Relaxed structures: Cmcm SnSe(010) on Pm-3m BaZrO3(100)

1 cell of SnSe(010) on 1 of BaZrO3(100), with [100] along [010]; the film is strained by −0.8% and −1.4% in the plane and +0.6% along its normal. The learned potential PET-MAD placed the film on the substrate, for up to three pairs of terminations. DFT then relaxed up to 6 Å on each side of the interface, with the rest of the substrate held and the rest of the film rigid, and the same atoms of each slab alone.

The interface (5 Ba, 15 O, 8 Se, 8 Sn and 5 Zr atoms), relaxed in r2SCAN+rVV10:
41
Lattice="4.1947 0 0 0 4.1947 0 0 0 56" pbc="T T F"
O 2.089 2.092 6.933
Ba 0.007 0.002 7.083
Zr 2.098 2.097 8.974
O 4.193 2.091 9
O 2.095 4.192 9
O 2.097 2.096 11.125
Ba 0 4.194 11.148
O 2.097 0 13.214
O 0 2.097 13.214
Zr 2.097 2.097 13.214
Ba 0 0 15.312
O 2.097 2.097 15.312
O 2.097 0 17.409
O 0 2.097 17.409
Zr 2.097 2.097 17.409
Ba 0 0 19.506
O 2.097 2.097 19.506
O 2.101 0 21.594
O 0.003 2.098 21.593
Zr 2.099 2.098 21.59
Ba 0.002 0.001 23.748
O 2.103 2.099 23.702
O 2.123 0.002 25.714
O 0.011 2.099 25.713
Zr 2.097 2.099 25.72
Sn 4.173 0.004 28.203
Se 2.205 2.103 28.631
Se 0.04 0.008 31.017
Sn 1.877 2.105 31.383
Sn 2.279 0.013 34.23
Se 0.182 2.112 34.508
Se 2.279 0.015 36.951
Sn 0.18 2.11 37.228
Sn 0.181 0.013 40.136
Se 2.28 2.112 40.414
Se 0.182 0.015 42.858
Sn 2.277 2.11 43.135
Sn 1.924 3.982 46.077
Se 0.045 1.911 46.355
Se 2.156 4.012 48.789
Sn 4.078 1.877 49.069

The strained slab of Cmcm SnSe(010) alone (8 Se and 8 Sn atoms), relaxed in r2SCAN+rVV10:
16
Lattice="4.1947 0 0 0 4.1947 0 0 0 34.56" pbc="T T F"
Sn 0.079 4.188 6.895
Se 2.337 2.095 7.241
Se 0.238 0 9.586
Sn 2.179 2.096 9.937
Sn 2.431 0.052 12.826
Se 0.335 2.15 13.104
Se 2.431 0.053 15.547
Sn 0.332 2.149 15.824
Sn 0.334 0.052 18.732
Se 2.432 2.15 19.01
Se 0.334 0.053 21.454
Sn 2.429 2.149 21.731
Sn 2.076 4.02 24.673
Se 0.197 1.949 24.951
Se 2.308 4.051 27.385
Sn 0.036 1.915 27.665

The interface (5 Ba, 15 O, 8 Se, 8 Sn and 5 Zr atoms), relaxed in r2SCAN+rVV10:
41
Lattice="4.1947 0 0 0 4.1947 0 0 0 56" pbc="T T F"
O 0.002 2.095 6.871
Zr 2.095 2.093 6.899
O 2.101 4.192 6.872
Ba 4.193 4.192 8.806
O 2.1 2.096 8.882
O 0.001 2.095 10.992
Zr 2.095 2.096 11.002
O 2.1 4.194 10.994
Ba 0 0 13.077
O 2.097 2.097 13.077
O 2.097 0 15.174
O 0 2.097 15.174
Zr 2.097 2.097 15.174
Ba 0 0 17.271
O 2.097 2.097 17.271
O 2.097 0 19.369
O 0 2.097 19.369
Zr 2.097 2.097 19.369
Ba 0.004 0.002 21.44
O 2.086 2.099 21.465
O 2.092 0.003 23.566
Zr 2.109 2.101 23.59
O 4.19 2.1 23.558
Ba 0.067 0.006 25.511
O 2.018 2.1 25.659
Sn 2.774 2.112 28.176
Se 1.058 0.018 28.638
Se 3.105 2.114 31.015
Sn 0.725 0.019 31.404
Sn 1.125 2.125 34.246
Se 3.223 0.029 34.524
Se 1.125 2.126 36.967
Sn 3.221 0.027 37.244
Sn 3.222 2.125 40.153
Se 1.126 0.029 40.43
Se 3.223 2.126 42.874
Sn 1.123 0.027 43.151
Sn 0.77 1.899 46.093
Se 3.086 4.022 46.371
Se 1.002 1.929 48.805
Sn 2.924 3.988 49.085
